Relaxed crystal structures

Li3NbO3 (P63/mmc), relaxed in r2SCAN:
{"group": "P6_3/mmc", "cell": {"a": 6.806, "c": 4.277}, "sites": [["Li", "6h", 0.8451, 0.6902, 0.25], ["Nb", "2c", "1/3", "2/3", 0.25], ["O", "6h", 0.1754, 0.3508, 0.25]]}

Li3NbO3 (Pnma), relaxed in r2SCAN:
{"group": "Pnma", "cell": {"a": 17.162, "b": 2.977, "c": 5.153}, "sites": [["Nb", "4c", 0.2479, 0.25, 0.9361], ["O", "4c", 0.1761, 0.25, 0.598], ["O", "4c", 0.1723, 0.75, 0.1094], ["O", "4c", 0.0172, 0.25, 0.2465], ["Li", "4c", 0.1216, 0.25, 0.283], ["Li", "4c", 0.0362, 0.25, 0.6185], ["Li", "4c", 0.0502, 0.75, 0.0392]]}

Li3NbO3 (R-3), relaxed in r2SCAN:
{"group": "R-3", "cell": {"a": 13.439, "c": 7.571}, "sites": [["Nb", "18f", 0.02, 0.8899, 0.1629], ["O", "18f", 0.0174, 0.7687, 0.3593], ["O", "18f", 0.8739, 0.856, 0.31], ["O", "18f", 0.174, 0.9232, -0.0034], ["Li", "18f", 0.775, 0.6916, 0.0846], ["Li", "18f", 0.1159, 0.9039, 0.4991], ["Li", "18f", 0.7306, 0.72, 0.3851]]}

Li3NbO3 (R3), no spin, relaxed in r2SCAN:
{"group": "R3", "cell": {"a": 13.329, "c": 7.603}, "sites": [["Nb", "9b", 0.0192, 0.8893, 0.1349], ["Nb", "9b", 0.9815, 0.1147, 0.8267], ["O", "9b", 0.0195, 0.7697, 0.3354], ["O", "9b", 0.9541, 0.2324, 0.6726], ["O", "9b", 0.8852, 0.87, 0.3095], ["O", "9b", 0.1271, 0.1492, 0.6819], ["O", "9b", 0.1639, 0.9082, 0.9858], ["O", "9b", 0.8402, 0.0925, -0.0116], ["Li", "9b", 0.7633, 0.6957, 0.1119], ["Li", "9b", 0.2451, 0.3017, 0.8572], ["Li", "9b", 0.1445, 0.8452, 0.4933], ["Li", "9b", 0.8855, -0.0094, 0.453], ["Li", "9b", 0.7668, 0.7323, 0.418], ["Li", "9b", 0.2879, 0.2038, 0.5498]]}

Li3NbO3 (Pm), relaxed in r2SCAN:
{"group": "Pm", "cell": {"a": 5.15, "b": 2.971, "c": 40.466, "beta": 90.14}, "sites": [["Nb", "1a", 0, 0, 0.0322], ["Nb", "1b", 0.5044, 0.5, 0.0312], ["Nb", "1a", 0.3382, 0, 0.1598], ["Nb", "1b", 0.8383, 0.5, 0.1597], ["Nb", "1a", 0.6721, 0, 0.2901], ["Nb", "1b", 0.1721, 0.5, 0.2901], ["Nb", "1a", 0.3406, 0, 0.4181], ["Nb", "1b", 0.8407, 0.5, 0.4181], ["Nb", "1a", 0.6744, 0, 0.5466], ["Nb", "1b", 0.1789, 0.5, 0.5456], ["O", "1a", 0.3288, 0, -0.001], ["O", "1b", 0.8398, 0.5, 0.0001], ["O", "1a", 0.3382, 0, 0.0638], ["O", "1b", 0.834, 0.5, 0.0642], ["O", "1a", 0.0046, 0, 0.1275], ["O", "1b", 0.504, 0.5, 0.1275], ["O", "1a", 0.0055, 0, 0.192], ["O", "1b", 0.5056, 0.5, 0.192], ["O", "1a", 0.3382, 0, 0.2576], ["O", "1b", 0.8382, 0.5, 0.2576], ["O", "1a", 0.3393, 0, 0.3224], ["O", "1b", 0.8394, 0.5, 0.3224], ["O", "1a", 0.6733, 0, 0.3859], ["O", "1b", 0.1735, 0.5, 0.3859], ["O", "1a", 0.6749, 0, 0.4504], ["O", "1b", 0.1743, 0.5, 0.4504], ["O", "1a", 0.3449, 0, 0.5137], ["O", "1b", 0.8407, 0.5, 0.5141], ["O", "1a", 0.3392, 0, 0.5778], ["O", "1b", 0.8499, 0.5, 0.5789], ["O", "1a", -0.0004, 0, 0.6458], ["O", "1b", 0.5033, 0.5, 0.6538], ["O", "1a", 0.6731, 0, 0.7198], ["O", "1b", 0.1698, 0.5, 0.7204], ["O", "1a", 0.3398, 0, 0.7886], ["O", "1b", 0.8392, 0.5, 0.7891], ["O", "1a", 0.0092, 0, 0.8572], ["O", "1b", 0.5059, 0.5, 0.8578], ["O", "1a", 0.6757, 0, 0.9238], ["O", "1b", 0.1791, 0.5, 0.932], ["Li", "1a", 0.6682, 0, 0.0955], ["Li", "1b", 0.1724, 0.5, 0.0956], ["Li", "1a", 0.6733, 0, 0.2233], ["Li", "1b", 0.1731, 0.5, 0.2233], ["Li", "1a", 0.0065, 0, 0.3539], ["Li", "1b", 0.5064, 0.5, 0.354], ["Li", "1a", 0.0067, 0, 0.4819], ["Li", "1b", 0.5108, 0.5, 0.482], ["Li", "1a", 0.0186, 0, 0.6007], ["Li", "1a", 0.3753, 0, 0.6309], ["Li", "1b", 0.8015, 0.5, 0.6313], ["Li", "1a", 0.6771, 0, 0.6697], ["Li", "1b", 0.1621, 0.5, 0.6644], ["Li", "1a", 0.0111, 0, 0.7035], ["Li", "1b", 0.4972, 0.5, 0.702], ["Li", "1a", 0.3419, 0, 0.7376], ["Li", "1b", 0.8351, 0.5, 0.7371], ["Li", "1a", 0.6745, 0, 0.7715], ["Li", "1b", 0.1704, 0.5, 0.7712], ["Li", "1a", 0.0085, 0, 0.8063], ["Li", "1b", 0.5046, 0.5, 0.8058], ["Li", "1a", 0.344, 0, 0.8402], ["Li", "1b", 0.8369, 0.5, 0.8398], ["Li", "1a", 0.6816, 0, 0.8754], ["Li", "1b", 0.1682, 0.5, 0.8738], ["Li", "1a", 0.0171, 0, 0.913], ["Li", "1b", 0.5016, 0.5, 0.9077], ["Li", "1a", 0.3773, 0, 0.9462], ["Li", "1b", 0.8044, 0.5, 0.9465], ["Li", "1b", 0.1601, 0.5, 0.977]]}

Li3NbO3 (Pmn21), relaxed in r2SCAN:
{"group": "Pmn2_1", "cell": {"a": 2.983, "b": 43.532, "c": 4.923}, "sites": [["Nb", "2a", 0, 0, 0.3351], ["Nb", "2a", 0, 0.1198, 0.0128], ["Nb", "2a", 0, 0.8802, 0.0128], ["Nb", "2a", 0, 0.2399, 0.333], ["Nb", "2a", 0, 0.7607, 0.3371], ["O", "2a", 0, 0.0303, 0.0011], ["O", "2a", 0, 0.9697, 0.0011], ["O", "2a", 0, 0.0895, 0.3468], ["O", "2a", 0, 0.9105, 0.3468], ["O", "2a", 0, 0.1502, 0.3469], ["O", "2a", 0, 0.8498, 0.3467], ["O", "2a", 0, 0.2091, 0.0024], ["O", "2a", 0, 0.7905, -0.0001], ["O", "2a", 0, 0.2693, -0.0006], ["O", "2a", 0, 0.7294, 0.0039], ["O", "2a", 0, 0.3325, 0.6535], ["O", "2a", 0, 0.6345, 0.6474], ["O", "2a", 0, 0.4056, 0.6514], ["O", "2a", 0, 0.5572, 0.6503], ["O", "2a", 0, 0.4811, 0.6507], ["Li", "2a", 0, 0.0599, 0.674], ["Li", "2a", 0, 0.9401, 0.674], ["Li", "2a", 0, 0.1797, 0.6729], ["Li", "2a", 0, 0.8203, 0.675], ["Li", "2a", 0, 0.2907, 0.673], ["Li", "2a", 0, 0.6744, 0.9223], ["Li", "2a", 0, 0.669, 0.3894], ["Li", "2a", 0, 0.3659, 0.3954], ["Li", "2a", 0, 0.368, 0.8962], ["Li", "2a", 0, 0.5944, 0.3999], ["Li", "2a", 0, 0.5955, 0.9036], ["Li", "2a", 0, 0.4428, 0.4009], ["Li", "2a", 0, 0.4433, 0.8993], ["Li", "2a", 0, 0.5188, 0.4011], ["Li", "2a", 0, 0.5191, 0.9004]]}

Li3NbO3 (C2/m), relaxed in r2SCAN:
{"group": "C2/m", "cell": {"a": 5.457, "b": 9.029, "c": 5.437, "beta": 91.94}, "sites": [["Nb", "4g", 0, 0.3617, 0], ["O", "4i", 0.3418, 0, 0.2689], ["O", "8j", 0.3089, 0.3203, 0.238], ["Li", "4i", 0.3107, 0, 0.628], ["Li", "8j", 0.3623, 0.3419, 0.6573]]}

Li3NbO3 (C2/m), relaxed in r2SCAN:
{"group": "C2/m", "cell": {"a": 16.626, "b": 2.905, "c": 5.577, "beta": 88.54}, "sites": [["Nb", "4i", 0.3223, 0, 0.0026], ["O", "4i", 0.119, 0, 0.237], ["O", "4i", 0.4249, 0, 0.1829], ["O", "4i", 0.7795, 0, 0.2765], ["Li", "4i", 0.0984, 0, 0.6191], ["Li", "4i", 0.4641, 0, 0.8251], ["Li", "4i", 0.7839, 0, 0.6119]]}

Li3NbO3 (Pmn21), relaxed in r2SCAN:
{"group": "Pmn2_1", "cell": {"a": 2.967, "b": 44.687, "c": 4.923}, "sites": [["Nb", "2a", 0, 0, 0.3345], ["Nb", "2a", 0, 0.1168, 0.0105], ["Nb", "2a", 0, 0.8832, 0.0105], ["Nb", "2a", 0, 0.234, 0.3348], ["Nb", "2a", 0, 0.7668, 0.334], ["O", "2a", 0, 0.0296, 0.0005], ["O", "2a", 0, 0.9704, 0.0006], ["O", "2a", 0, 0.0872, 0.3444], ["O", "2a", 0, 0.9128, 0.3445], ["O", "2a", 0, 0.1464, 0.3446], ["O", "2a", 0, 0.8536, 0.3443], ["O", "2a", 0, 0.2038, 0.0016], ["O", "2a", 0, 0.7958, -0.0009], ["O", "2a", 0, 0.2622, -0.0027], ["O", "2a", 0, 0.7357, 0.0041], ["O", "2a", 0, 0.3227, -0.0429], ["O", "2a", 0, 0.6327, -0.0652], ["O", "2a", 0, 0.407, -0.0288], ["O", "2a", 0, 0.5557, -0.046], ["O", "2a", 0, 0.4815, -0.0408], ["Li", "2a", 0, 0.0584, 0.6725], ["Li", "2a", 0, 0.9416, 0.6724], ["Li", "2a", 0, 0.1751, 0.6723], ["Li", "2a", 0, 0.8247, 0.6726], ["Li", "2a", 0, 0.7055, 0.5845], ["Li", "2a", 0.5, 0.7085, 0.1911], ["Li", "2a", 0.5, 0.342, 1.1019], ["Li", "2a", 0, 0.3768, 0.2414], ["Li", "2a", 0, 0.3518, 0.6464], ["Li", "2a", 0, 0.6002, 0.2246], ["Li", "2a", 0, 0.5888, 0.7028], ["Li", "2a", 0, 0.4467, 0.2088], ["Li", "2a", 0, 0.4413, 0.7038], ["Li", "2a", 0, 0.5203, 0.2094], ["Li", "2a", 0, 0.517, 0.708]]}

Li3NbO3 (Pmn21), no spin, relaxed in r2SCAN:
{"group": "Pmn2_1", "cell": {"a": 2.974, "b": 44.309, "c": 4.917}, "sites": [["Nb", "2a", 0, 0, 0.3339], ["Nb", "2a", 0, 0.1178, 0.0107], ["Nb", "2a", 0, 0.8822, 0.0107], ["Nb", "2a", 0, 0.2349, 0.3333], ["Nb", "2a", 0, 0.7637, 0.335], ["O", "2a", 0, 0.0299, -0.0002], ["O", "2a", 0, 0.9701, -0.0002], ["O", "2a", 0, 0.0879, 0.3447], ["O", "2a", 0, 0.9121, 0.3446], ["O", "2a", 0, 0.1477, 0.3445], ["O", "2a", 0, 0.8524, 0.3449], ["O", "2a", 0, 0.2059, -0.0026], ["O", "2a", 0, 0.7944, 0.0024], ["O", "2a", 0, 0.2657, 0.0056], ["O", "2a", 0, 0.7345, -0.0071], ["O", "2a", 0, 0.3262, 0.5473], ["O", "2a", 0, 0.6321, 0.577], ["O", "2a", 0, 0.4067, 0.5472], ["O", "2a", 0, 0.5561, 0.5568], ["O", "2a", 0, 0.4814, 0.5534], ["Li", "2a", 0, 0.0589, 0.6723], ["Li", "2a", 0, 0.9411, 0.6723], ["Li", "2a", 0, 0.1768, 0.6733], ["Li", "2a", 0, 0.8234, 0.6712], ["Li", "2a", 0, 0.2918, 0.3335], ["Li", "2a", 0, 0.6954, 0.2148], ["Li", "2a", 0, 0.6609, 0.8605], ["Li", "2a", 0, 0.357, 0.844], ["Li", "2a", 0, 0.3743, 0.2965], ["Li", "2a", 0, 0.5905, 0.8062], ["Li", "2a", 0, 0.598, 0.2963], ["Li", "2a", 0, 0.442, 0.8063], ["Li", "2a", 0, 0.4456, 0.3046], ["Li", "2a", 0, 0.5176, 0.8038], ["Li", "2a", 0, 0.5198, 0.3038]]}

Li3NbO3 (P3), relaxed in r2SCAN:
{"group": "P3", "cell": {"a": 5.82, "c": 23.94}, "sites": [["Nb", "1c", "2/3", "1/3", 0.0553], ["Nb", "3d", 0.1644, 0.8341, 0.0535], ["Nb", "1a", 0, 0, 0.271], ["Nb", "3d", 0.5001, 0.0003, 0.272], ["Nb", "3d", 0.1832, 0.8158, 0.4883], ["O", "1a", 0, 0, 0.001], ["O", "3d", 0.4979, 0.0044, -0.0024], ["O", "1a", 0, 0, 0.1095], ["O", "3d", 0.4988, -0.0016, 0.1091], ["O", "1c", "2/3", "1/3", 0.2168], ["O", "3d", 0.1671, 0.8328, 0.2165], ["O", "1c", "2/3", "1/3", 0.3274], ["O", "3d", 0.165, 0.835, 0.3267], ["O", "1a", 0, 0, 0.436], ["O", "3d", 0.4996, 0.5, 0.4324], ["O", "1b", "1/3", "2/3", 0.5557], ["O", "3d", 0.8302, 0.1588, 0.5393], ["O", "3d", 0.3623, 0.0025, 0.6622], ["O", "3d", 0.6687, 0.0001, 0.769], ["O", "1a", 0, 0, 0.8741], ["O", "1b", "1/3", "2/3", 0.8812], ["O", "1c", "2/3", "1/3", 0.878], ["Li", "1b", "1/3", "2/3", 0.1624], ["Li", "3d", 0.8337, 0.1666, 0.1629], ["Li", "1b", "1/3", "2/3", 0.382], ["Li", "3d", 0.8604, 0.1391, 0.3827], ["Li", "1c", "2/3", "1/3", 0.4074], ["Li", "1c", "2/3", "1/3", 0.5015], ["Li", "3d", 0.4836, 0.0204, 0.5833], ["Li", "1a", 0, 0, 0.5846], ["Li", "1b", "1/3", "2/3", 0.644], ["Li", "1c", "2/3", "1/3", 0.6644], ["Li", "3d", 0.7088, -0.0093, 0.6849], ["Li", "3d", 0.3492, -0.0045, 0.7426], ["Li", "1a", 0, 0, 0.7944], ["Li", "1b", "1/3", "2/3", 0.7981], ["Li", "1c", "2/3", "1/3", 0.7962], ["Li", "3d", 0.6645, 0.0048, 0.8504], ["Li", "3d", 0.2901, -0.0083, 0.9088], ["Li", "1b", "1/3", "2/3", 0.9591], ["Li", "1c", "2/3", "1/3", 0.9527]]}

Li3NbO3 (Pmn21), relaxed in r2SCAN:
{"group": "Pmn2_1", "cell": {"a": 2.951, "b": 27.766, "c": 4.955}, "sites": [["Nb", "2a", 0, 0, 0.0096], ["Nb", "2a", 0, 0.1881, 0.3341], ["Nb", "2a", 0, 0.8122, 0.3372], ["O", "2a", 0, 0.0476, 0.3434], ["O", "2a", 0, 0.9524, 0.3433], ["O", "2a", 0, 0.1402, 1.0026], ["O", "2a", 0, 0.8597, 1.0012], ["O", "2a", 0, 0.2357, 0.9986], ["O", "2a", 0, 0.7647, 0.0053], ["O", "2a", 0, 0.3287, 0.4298], ["O", "2a", 0, 0.6034, 0.4252], ["O", "2a", 0, 0.4656, 0.4283], ["Li", "2a", 0, 0.094, 0.6719], ["Li", "2a", 0, 0.9061, 0.6734], ["Li", "2a", 0, 0.2747, 0.6579], ["Li", "2a", 0, 0.7064, 0.7774], ["Li", "2a", 0, 0.6444, 0.1077], ["Li", "2a", 0, 0.37, 0.1155], ["Li", "2a", 0, 0.4218, 0.7378], ["Li", "2a", 0, 0.5101, 0.1216], ["Li", "2a", 0, 0.5592, 0.7332]]}

Li3NbO3 (Pmn21), relaxed in r2SCAN:
{"group": "Pmn2_1", "cell": {"a": 2.953, "b": 45.805, "c": 4.949}, "sites": [["Nb", "2a", 0, 0, 0.3355], ["Nb", "2a", 0, 0.114, 0.0096], ["Nb", "2a", 0, 0.8861, 0.0096], ["Nb", "2a", 0, 0.228, 0.334], ["Nb", "2a", 0, 0.7722, 0.337], ["O", "2a", 0, 0.0289, 0.0017], ["O", "2a", 0, 0.9711, 0.0017], ["O", "2a", 0, 0.0851, 0.3434], ["O", "2a", 0, 0.9149, 0.3434], ["O", "2a", 0, 0.1428, 0.3434], ["O", "2a", 0, 0.8572, 0.3433], ["O", "2a", 0, 0.199, 0.0024], ["O", "2a", 0, 0.801, 0.0011], ["O", "2a", 0, 0.2568, 0.9985], ["O", "2a", 0, 0.7434, 0.0051], ["O", "2a", 0, 0.3132, 0.4302], ["O", "2a", 0, 0.6456, 0.425], ["O", "2a", 0, 0.3963, 0.4293], ["O", "2a", 0, 0.5622, 0.427], ["O", "2a", 0, 0.4793, 0.4281], ["Li", "2a", 0, 0.057, 0.6726], ["Li", "2a", 0, 0.943, 0.6726], ["Li", "2a", 0, 0.171, 0.6717], ["Li", "2a", 0, 0.8291, 0.6733], ["Li", "2a", 0, 0.2805, 0.658], ["Li", "2a", 0, 0.708, 0.7772], ["Li", "2a", 0, 0.6705, 0.1079], ["Li", "2a", 0, 0.3385, 0.1168], ["Li", "2a", 0, 0.3694, 0.7368], ["Li", "2a", 0, 0.6184, 0.7305], ["Li", "2a", 0, 0.5896, 0.1248], ["Li", "2a", 0, 0.424, 0.1286], ["Li", "2a", 0, 0.4514, 0.727], ["Li", "2a", 0, 0.5342, 0.7255], ["Li", "2a", 0, 0.5073, 0.1302]]}

Li3NbO3 (P21/c), relaxed in r2SCAN:
{"group": "P2_1/c", "cell": {"a": 19.172, "b": 5.739, "c": 5.062, "beta": 90.75}, "sites": [["Li", "4e", 0.0002, 0.125, 0.2506], ["Li", "4e", 0.2659, 0.0947, 0.243], ["Li", "4e", 0.2838, 0.6738, 0.3518], ["Li", "4e", 0.384, 0.629, 0.9926], ["Li", "4e", 0.3977, 0.1242, 0.9876], ["Li", "4e", 0.489, 0.1416, 0.338], ["Nb", "4e", 0.1365, 0.1248, 0.5883], ["Nb", "4e", 0.136, 0.6253, 0.5872], ["O", "4e", 0.0673, 0.1255, 0.9176], ["O", "4e", 0.0669, 0.6245, 0.9172], ["O", "4e", 0.2039, 0.6243, 0.9247], ["O", "4e", 0.2066, 0.1268, 0.9229], ["O", "4e", 0.34, 0.5996, 0.655], ["O", "4e", 0.4422, 0.1018, 0.6601]]}
